Relaxed structures from a DFT study of a vacancy of Si next to interstitial H in SiGe (F-43m); an ordered alloy

They can include metastable forms, forms that only their symmetry keeps from distorting, and reference structures, such as a clean host or a free molecule. Many lattices were held, and may come from another functional. Learned potentials proposed many of the starting structures, and made any amorphous part.

A supercell with the defect (108 Ge, 1 H and 107 Si atoms, charge -1, net moment 2 μB), relaxed in HSE06:
216
Lattice="-0.0001 0 -16.6403 16.6402 0 0.0001 0 -16.6402 0" pbc="T T T"
Ge 2.782 -13.87 -16.638
Ge 13.874 -13.889 -16.618
Ge 0.022 -11.1 -16.62
Ge 0.004 -0.008 -16.638
Si 1.389 -15.255 -15.252
Si 6.938 -15.251 -15.256
Si 4.166 -12.479 -15.253
Si 9.712 -12.469 -15.266
Si 6.946 -9.704 -15.269
Si 12.482 -9.708 -15.265
Si 4.16 -6.934 -15.259
Si 9.712 -6.938 -15.269
Si 15.244 -6.937 -15.266
Si 1.385 -4.163 -15.256
Si 6.936 -4.161 -15.258
Si 12.478 -4.172 -15.269
Si 4.162 -1.387 -15.255
Si 9.709 -1.385 -15.26
Si 15.253 -1.392 -15.253
Si 12.482 -15.266 -15.241
Si 15.259 -12.484 -15.246
Si 1.399 -9.707 -15.243
Ge 8.323 -16.638 -13.869
Ge 0.004 -13.87 -13.86
Ge 5.552 -13.866 -13.866
Ge 11.094 -13.86 -13.872
Ge 2.783 -11.094 -13.859
Ge 8.323 -11.091 -13.872
Ge 13.866 -11.091 -13.869
Ge 5.552 -8.32 -13.877
Ge 11.096 -8.321 -13.875
Ge 16.634 -8.32 -13.873
Ge 8.325 -5.55 -13.877
Ge 2.772 -5.549 -13.869
Ge 13.865 -5.548 -13.872
Ge 0 -2.777 -13.866
Ge 5.549 -2.775 -13.869
Ge 11.095 -2.776 -13.878
Ge 2.776 -0.001 -13.866
Ge 13.869 -0.009 -13.858
Si 4.162 -15.252 -12.48
Si 15.253 -15.254 -12.475
Si 9.709 -15.248 -12.482
Si 1.389 -12.479 -12.475
Si 6.938 -12.477 -12.48
Si 12.48 -12.477 -12.48
Si 4.164 -9.705 -12.478
Si 9.709 -9.705 -12.482
Si 15.251 -9.705 -12.48
Si 1.382 -6.934 -12.482
Si 6.934 -6.933 -12.486
Si 12.479 -6.934 -12.482
Si 4.159 -4.161 -12.482
Si 9.707 -4.159 -12.486
Si 15.251 -4.163 -12.48
Si 1.386 -1.388 -12.479
Si 6.935 -1.385 -12.482
Si 12.479 -1.39 -12.478
Ge 5.549 -16.638 -11.092
Ge 11.095 -16.63 -11.091
Ge 2.776 -13.866 -11.09
Ge 8.326 -13.86 -11.089
Ge 13.866 -13.863 -11.09
Ge 5.549 -11.09 -11.092
Ge 11.096 -11.088 -11.09
Ge 16.637 -11.092 -11.09
Ge 2.765 -8.32 -11.091
Ge 8.319 -8.317 -11.097
Ge 13.863 -8.321 -11.09
Ge 16.635 -5.551 -11.09
Ge 5.546 -5.547 -11.096
Ge 11.092 -5.544 -11.097
Ge 2.772 -2.775 -11.092
Ge 8.322 -2.771 -11.096
Ge 13.865 -2.775 -11.092
Ge 0 -0.001 -11.09
Si 1.385 -15.251 -9.704
Si 6.936 -15.249 -9.706
Si 12.478 -15.238 -9.695
Si 4.162 -12.477 -9.704
Si 9.711 -12.472 -9.697
Si 15.246 -12.471 -9.7
Si 1.374 -9.704 -9.696
Si 6.935 -9.704 -9.707
Si 12.476 -9.701 -9.695
Si 4.155 -6.933 -9.708
Si 9.706 -6.931 -9.71
Si 15.247 -6.936 -9.697
Si 1.383 -4.161 -9.706
Si 6.933 -4.158 -9.709
Si 12.479 -4.16 -9.707
Si 4.159 -1.385 -9.706
Si 9.708 -1.381 -9.708
Si 15.251 -1.387 -9.704
Ge 2.772 -16.638 -8.318
Ge 8.325 -16.63 -8.317
Ge 13.865 -16.635 -8.318
Ge 5.552 -13.86 -8.316
Ge 16.636 -13.861 -8.319
Ge 11.104 -13.837 -8.293
Ge 2.771 -11.091 -8.319
Ge 8.327 -11.078 -8.314
Ge 13.862 -11.089 -8.3
Ge 5.544 -8.317 -8.323
Ge 11.081 -8.308 -8.315
Ge 16.614 -8.33 -8.296
Ge 13.853 -5.553 -8.314
Ge 2.765 -5.55 -8.317
Ge 8.318 -5.544 -8.323
Ge 5.546 -2.771 -8.32
Ge 11.092 -2.77 -8.323
Ge 16.635 -2.777 -8.316
Si 4.16 -15.248 -6.933
Si 9.712 -15.238 -6.929
Si 15.244 -15.241 -6.93
Si 1.377 -12.47 -6.93
Si 6.944 -12.473 -6.93
Si 12.452 -12.41 -6.879
Si 4.159 -9.705 -6.933
Si 9.723 -9.712 -6.917
Si 15.189 -9.681 -6.883
Si 1.373 -6.937 -6.93
Si 6.93 -6.931 -6.936
Si 12.485 -6.949 -6.918
Si 4.155 -4.159 -6.934
Si 9.706 -4.156 -6.936
Si 15.247 -4.169 -6.931
Si 1.382 -1.385 -6.933
Si 6.934 -1.381 -6.934
Si 12.479 -1.385 -6.933
Ge 8.326 -8.306 -5.561
Ge 11.081 -5.552 -5.559
Ge 5.552 -16.63 -5.547
Ge 11.096 -16.632 -5.545
Ge 16.634 -16.634 -5.547
Ge 2.77 -13.86 -5.547
Ge 8.347 -13.838 -5.537
Ge 13.855 -13.843 -5.548
Ge 5.552 -11.087 -5.546
Ge 16.619 -11.082 -5.548
Ge 13.692 -8.413 -5.453
Ge 2.768 -8.321 -5.546
Ge 16.614 -5.571 -5.537
Ge 5.544 -5.544 -5.55
Ge 2.765 -2.776 -5.547
Ge 8.319 -2.77 -5.55
Ge 13.863 -2.777 -5.546
Ge 11.192 -10.906 -5.445
Si 1.399 -15.265 -4.16
Si 6.946 -15.239 -4.163
Si 12.482 -15.242 -4.159
Si 4.162 -12.477 -4.162
Si 15.283 -12.508 -4.153
Si 9.76 -12.412 -4.188
Si 1.378 -9.708 -4.159
Si 6.947 -9.701 -4.166
Si 15.19 -6.983 -4.186
Si 4.16 -6.934 -4.162
Si 9.723 -6.949 -4.155
Si 1.374 -4.171 -4.163
Si 6.935 -4.16 -4.163
Si 12.476 -4.172 -4.166
Si 4.164 -1.389 -4.162
Si 9.709 -1.385 -4.162
Si 15.251 -1.387 -4.162
H 13.048 -10.298 -3.569
Ge 11.193 -8.422 -2.961
Ge 8.323 -16.636 -2.776
Ge 13.866 -16.638 -2.775
Ge 0.022 -13.888 -2.767
Ge 5.551 -13.863 -2.775
Ge 11.094 -13.843 -2.785
Ge 2.772 -11.092 -2.775
Ge 8.34 -11.089 -2.778
Ge 5.552 -8.321 -2.779
Ge 16.619 -8.319 -2.785
Ge 8.327 -5.552 -2.789
Ge 13.862 -5.566 -2.778
Ge 2.771 -5.548 -2.776
Ge 5.549 -2.775 -2.776
Ge 11.096 -2.777 -2.779
Ge 16.637 -2.776 -2.775
Ge 2.783 -0.008 -2.773
Ge 13.95 -11.175 -2.692
Si 9.761 -9.679 -1.456
Si 12.452 -6.988 -1.457
Si 4.166 -15.255 -1.388
Si 15.259 -15.261 -1.382
Si 9.712 -15.241 -1.397
Si 1.396 -12.484 -1.383
Si 6.941 -12.472 -1.395
Si 12.491 -12.509 -1.358
Si 4.162 -9.705 -1.39
Si 15.283 -9.714 -1.359
Si 1.377 -6.937 -1.397
Si 6.945 -6.936 -1.394
Si 4.162 -4.163 -1.39
Si 9.711 -4.17 -1.395
Si 15.247 -4.167 -1.395
Si 1.389 -1.392 -1.388
Si 6.938 -1.387 -1.39
Si 12.48 -1.387 -1.39
Ge 11.094 -16.635 -0.007
Ge 8.323 -13.861 -0.006
Ge 5.551 -11.092 -0.004
Ge 11.094 -11.082 -0.024
Ge 2.77 -8.32 -0.007
Ge 8.348 -8.33 -0.029
Ge 13.855 -8.319 -0.023
Ge 5.552 -5.551 -0.006
Ge 11.104 -5.574 -0.03
Ge 16.636 -5.548 -0.006
Ge 2.776 -2.777 -0.001
Ge 8.327 -2.778 -0.007
Ge 13.867 -2.777 -0.004
Ge 5.552 -0.001 -0.001

A supercell with the defect (108 Ge, 1 H and 107 Si atoms, charge -1), relaxed in HSE06:
216
Lattice="-0.0001 0 -16.6403 16.6402 0 0.0001 0 -16.6402 0" pbc="T T T"
Ge 0 -11.097 -16.637
Ge 13.866 -8.326 -16.634
Ge 11.08 -5.553 -16.632
Si 1.386 -15.277 -15.275
Si 6.93 -15.259 -15.26
Si 12.483 -15.26 -15.257
Si 4.157 -12.481 -15.257
Si 9.706 -12.483 -15.254
Si 15.255 -12.488 -15.254
Si 1.388 -9.707 -15.254
Si 6.929 -9.707 -15.254
Si 12.479 -9.71 -15.251
Si 4.157 -6.935 -15.266
Si 15.256 -6.938 -15.25
Si 1.385 -4.169 -15.271
Si 6.918 -4.168 -15.268
Si 12.481 -4.168 -15.255
Si 4.15 -1.403 -15.269
Si 9.707 -1.392 -15.258
Si 15.264 -1.402 -15.269
Si 9.696 -6.937 -15.248
Ge 0.004 -13.883 -13.877
Ge 5.547 -13.867 -13.873
Ge 11.095 -13.869 -13.869
Ge 2.771 -11.092 -13.868
Ge 8.318 -11.092 -13.868
Ge 13.869 -11.096 -13.864
Ge 0 -8.325 -13.863
Ge 5.541 -8.316 -13.87
Ge 11.092 -8.321 -13.863
Ge 13.868 -5.552 -13.864
Ge 2.772 -5.548 -13.876
Ge 8.305 -5.546 -13.869
Ge 0.008 -2.787 -13.874
Ge 5.542 -2.778 -13.877
Ge 11.097 -2.777 -13.872
Ge 2.774 -0.011 -13.881
Ge 8.322 -0.001 -13.874
Ge 13.878 -0.009 -13.88
Si 4.158 -15.254 -12.491
Si 9.708 -15.255 -12.483
Si 15.255 -15.259 -12.483
Si 1.384 -12.477 -12.484
Si 6.932 -12.479 -12.481
Si 12.481 -12.481 -12.479
Si 4.157 -9.704 -12.48
Si 9.706 -9.706 -12.478
Si 15.255 -9.707 -12.471
Si 1.388 -6.932 -12.48
Si 6.927 -6.934 -12.477
Si 12.482 -6.934 -12.473
Si 4.158 -4.163 -12.483
Si 9.71 -4.163 -12.489
Si 15.256 -4.162 -12.48
Si 1.386 -1.391 -12.484
Si 6.933 -1.389 -12.492
Si 12.487 -1.39 -12.487
Ge 5.55 -16.636 -11.107
Ge 2.777 -13.854 -11.106
Ge 8.322 -13.865 -11.095
Ge 13.872 -13.866 -11.094
Ge 0.004 -11.085 -11.076
Ge 5.547 -11.087 -11.093
Ge 11.095 -11.092 -11.091
Ge 2.773 -8.315 -11.086
Ge 8.319 -8.317 -11.09
Ge 13.874 -8.315 -11.078
Ge 0.004 -5.545 -11.089
Ge 5.54 -5.547 -11.087
Ge 11.092 -5.547 -11.089
Ge 2.775 -2.774 -11.094
Ge 8.331 -2.77 -11.111
Ge 13.869 -2.775 -11.093
Ge 0.002 -0.003 -11.093
Ge 11.102 0 -11.1
Si 12.485 -15.253 -9.707
Si 1.389 -15.238 -9.722
Si 6.934 -15.25 -9.71
Si 4.157 -12.468 -9.705
Si 9.708 -12.478 -9.705
Si 15.255 -12.478 -9.701
Si 1.386 -9.686 -9.684
Si 6.93 -9.7 -9.701
Si 12.483 -9.704 -9.7
Si 4.151 -6.928 -9.691
Si 9.704 -6.931 -9.698
Si 15.261 -6.925 -9.689
Si 1.389 -4.157 -9.699
Si 6.948 -4.158 -9.721
Si 12.483 -4.159 -9.703
Si 4.167 -1.381 -9.716
Si 9.712 -1.385 -9.715
Si 15.256 -1.391 -9.702
Ge 2.779 -16.617 -8.344
Ge 8.333 -16.631 -8.329
Ge 0.002 -13.868 -8.317
Ge 5.55 -13.854 -8.323
Ge 11.102 -13.861 -8.321
Ge 2.774 -11.079 -8.307
Ge 8.321 -11.087 -8.318
Ge 13.878 -11.08 -8.311
Ge 0.014 -8.28 -8.278
Ge 5.541 -8.315 -8.306
Ge 11.098 -8.315 -8.311
Ge 2.768 -5.536 -8.295
Ge 8.309 -5.547 -8.308
Ge 13.877 -5.537 -8.303
Ge 0 -2.777 -8.305
Ge 5.573 -2.765 -8.341
Ge 11.091 -2.773 -8.322
Ge 13.868 -0.002 -8.318
Si 4.199 -4.15 -6.957
Si 1.396 -1.357 -6.965
Si 15.257 -15.261 -6.927
Si 4.166 -15.245 -6.938
Si 9.712 -15.245 -6.935
Si 1.387 -12.477 -6.929
Si 6.932 -12.468 -6.93
Si 12.487 -12.474 -6.93
Si 4.15 -9.689 -6.916
Si 9.707 -9.702 -6.928
Si 15.264 -9.692 -6.918
Si 1.379 -6.872 -6.854
Si 6.918 -6.926 -6.915
Si 12.489 -6.929 -6.922
Si 9.706 -4.161 -6.931
Si 15.276 -4.165 -6.893
Si 6.949 -1.379 -6.941
Si 12.475 -1.386 -6.934
Ge 5.572 -16.62 -5.556
Ge 13.863 -2.77 -5.55
Ge 2.856 -2.688 -5.635
Ge 11.091 -16.638 -5.547
Ge 2.775 -13.867 -5.546
Ge 13.87 -13.868 -5.545
Ge 8.33 -13.849 -5.55
Ge 0.008 -11.086 -5.532
Ge 5.541 -11.081 -5.541
Ge 11.097 -11.089 -5.543
Ge 2.782 -8.289 -5.518
Ge 8.312 -8.319 -5.542
Ge 13.874 -8.313 -5.528
Ge 5.519 -5.553 -5.52
Ge 11.093 -5.546 -5.541
Ge 8.319 -2.775 -5.545
Ge 0.001 -0.019 -5.542
Ge 0.029 -5.468 -5.412
H 1.997 -3.589 -4.737
Si 1.389 -15.264 -4.164
Si 12.485 -15.259 -4.161
Si 6.948 -15.239 -4.163
Si 4.157 -12.477 -4.157
Si 9.71 -12.472 -4.156
Si 15.256 -12.481 -4.158
Si 1.385 -9.688 -4.151
Si 6.917 -9.691 -4.152
Si 12.48 -9.705 -4.153
Si 9.701 -6.933 -4.156
Si 6.922 -4.158 -4.161
Si 12.485 -4.165 -4.156
Si 4.198 -1.365 -4.171
Si 9.706 -1.389 -4.16
Si 15.28 -1.432 -4.152
Si 4.078 -6.854 -4.091
Si 15.264 -6.927 -4.137
Ge 2.508 -5.368 -2.943
Ge 0.034 -2.916 -2.853
Ge 0.004 -13.873 -2.776
Ge 5.54 -13.874 -2.774
Ge 11.093 -13.872 -2.773
Ge 2.772 -11.083 -2.772
Ge 8.303 -11.091 -2.774
Ge 13.868 -11.095 -2.769
Ge 5.517 -8.289 -2.784
Ge 11.08 -8.329 -2.767
Ge 13.853 -5.564 -2.756
Ge 8.306 -5.548 -2.772
Ge 5.52 -2.8 -2.765
Ge 11.093 -2.779 -2.774
Ge 2.768 -0.027 -2.784
Ge 8.31 -0.011 -2.773
Ge 13.88 -0.02 -2.784
Ge 0.01 -8.309 -2.741
Si 4.082 -4.228 -1.459
Si 4.151 -15.27 -1.393
Si 9.705 -15.262 -1.389
Si 15.262 -15.272 -1.396
Si 1.388 -12.48 -1.388
Si 6.927 -12.484 -1.387
Si 12.483 -12.487 -1.386
Si 4.157 -9.693 -1.386
Si 9.696 -9.714 -1.384
Si 15.256 -9.709 -1.383
Si 1.436 -6.899 -1.419
Si 6.919 -6.934 -1.386
Si 12.465 -6.945 -1.376
Si 9.702 -4.164 -1.387
Si 15.265 -4.183 -1.391
Si 1.379 -1.468 -1.448
Si 6.919 -1.404 -1.394
Si 12.49 -1.399 -1.391
Ge 2.773 -13.874 -0.005
Ge 8.319 -13.87 -0.003
Ge 13.875 -13.883 -0.006
Ge 5.541 -11.09 -0.005
Ge 11.093 -11.098 0
Ge 2.756 -8.313 -0.006
Ge 8.31 -8.319 -0.001
Ge 0.009 -5.58 -0.008
Ge 5.519 -5.537 -0.027
Ge 2.784 -2.801 -0.028
Ge 8.313 -2.778 -0.001
Ge 13.874 -2.792 -0.007
Ge 0.014 -0.043 -0.04
Ge 5.541 -0.014 -0.005
Ge 11.099 -0.009 -0.006
